Relaxed crystal structures

In4SiP (P-3m1), relaxed in r2SCAN:
{"group": "P-3m1", "cell": {"a": 3.458, "c": 28.896}, "sites": [["Si", "2c", 0, 0, 0.0406], ["P", "2d", "1/3", "2/3", 0.0762], ["In", "2d", "2/3", "1/3", 0.1874], ["In", "2d", "1/3", "2/3", 0.279], ["In", "2c", 0, 0, 0.3672], ["In", "2d", "2/3", "1/3", 0.4551]]}

In4SiP (P-3m1), relaxed in PBEsol:
{"group": "P-3m1", "cell": {"a": 3.424, "c": 27.734}, "sites": [["Si", "2c", 0, 0, 0.0424], ["P", "2d", "1/3", "2/3", 0.0816], ["In", "2d", "2/3", "1/3", 0.1744], ["In", "2d", "1/3", "2/3", 0.2695], ["In", "2c", 0, 0, 0.3623], ["In", "2d", "2/3", "1/3", 0.454]]}

Rh4SiP (P4/mmm), relaxed in r2SCAN:
{"group": "P4/mmm", "cell": {"a": 3.914, "c": 5.539}, "sites": [["Rh", "4i", 0, 0.5, 0.2541], ["Si", "1a", 0, 0, 0], ["P", "1d", 0.5, 0.5, 0.5]]}

Pd4SiP (P4/mmm), relaxed in PBEsol:
{"group": "P4/mmm", "cell": {"a": 3.974, "c": 5.712}, "sites": [["Pd", "4i", 0, 0.5, 0.2515], ["Si", "1a", 0, 0, 0], ["P", "1d", 0.5, 0.5, 0.5]]}

Al6SiP (Fm-3m), relaxed in r2SCAN:
{"group": "Fm-3m", "cell": {"a": 7.912}, "sites": [["Si", "4a", 0, 0, 0], ["P", "4b", 0.5, 0.5, 0.5], ["Al", "24d", 0, 0.25, 0.25]]}

Pd6Zn2SiP (P4mm), relaxed in PBEsol:
{"group": "P4mm", "cell": {"a": 3.946, "c": 9.336}, "sites": [["Zn", "1a", 0, 0, 0], ["Zn", "1b", 0.5, 0.5, 0.0137], ["Pd", "2c", 0.5, 0, 0.1999], ["Si", "1a", 0, 0, 0.3496], ["Pd", "2c", 0.5, 0, 0.5079], ["P", "1b", 0.5, 0.5, 0.6637], ["Pd", "2c", 0.5, 0, 0.8111]]}

Pd6SiP (Amm2), relaxed in r2SCAN:
{"group": "Amm2", "cell": {"a": 7.406, "b": 3.519, "c": 8.86}, "sites": [["Si", "2a", 0, 0, 0.744], ["Pd", "2a", 0, 0, 0.4387], ["Pd", "4c", 0.1882, 0, 0.1438], ["P", "2b", 0.5, 0, 0.2605], ["Pd", "2b", 0.5, 0, 0.5661], ["Pd", "4c", 0.3121, 0, 0.8591]]}
